Relaxed crystal structures

Gd3ZrO (Pm-3m), relaxed in r2SCAN:
{"group": "Pm-3m", "cell": {"a": 4.906}, "sites": [["Gd", "3c", 0, 0.5, 0.5], ["Zr", "1a", 0, 0, 0], ["O", "1b", 0.5, 0.5, 0.5]]}

Zr3ZnO (Pm-3m), relaxed in r2SCAN:
{"group": "Pm-3m", "cell": {"a": 4.416}, "sites": [["Zr", "3c", 0, 0.5, 0.5], ["Zn", "1a", 0, 0, 0], ["O", "1b", 0.5, 0.5, 0.5]]}

Sc3CuO (Pm-3m), relaxed in r2SCAN:
{"group": "Pm-3m", "cell": {"a": 4.322}, "sites": [["Sc", "3c", 0, 0.5, 0.5], ["Cu", "1a", 0, 0, 0], ["O", "1b", 0.5, 0.5, 0.5]]}

Sc3ZrO (Pm-3m), no spin, relaxed in r2SCAN:
{"group": "Pm-3m", "cell": {"a": 4.521}, "sites": [["Sc", "3c", 0, 0.5, 0.5], ["Zr", "1a", 0, 0, 0], ["O", "1b", 0.5, 0.5, 0.5]]}

Sc3MnO (Pm-3m), relaxed in r2SCAN:
{"group": "Pm-3m", "cell": {"a": 4.414}, "sites": [["Sc", "3c", 0, 0.5, 0.5], ["Mn", "1a", 0, 0, 0], ["O", "1b", 0.5, 0.5, 0.5]]}

Sc3MgO (P63/mmc), relaxed in r2SCAN:
{"group": "P6_3/mmc", "cell": {"a": 6.353, "c": 15.609}, "sites": [["Mg", "2b", 0, 0, 0.25], ["Mg", "4f", "1/3", "2/3", 0.0846], ["O", "2a", 0, 0, 0], ["O", "4f", "1/3", "2/3", 0.8387], ["Sc", "6h", 0.5035, 0.007, 0.25], ["Sc", "12k", 0.8335, 0.667, 0.0831]]}

Sc3MgO (P3m1), relaxed in r2SCAN:
{"group": "P3m1", "cell": {"a": 3.224, "c": 10.507}, "sites": [["O", "1a", 0, 0, 0], ["Sc", "1b", "1/3", "2/3", 0.1101], ["Mg", "1c", "2/3", "1/3", 0.3616], ["Sc", "1b", "1/3", "2/3", 0.6227], ["Sc", "1c", "2/3", "1/3", 0.8725]]}
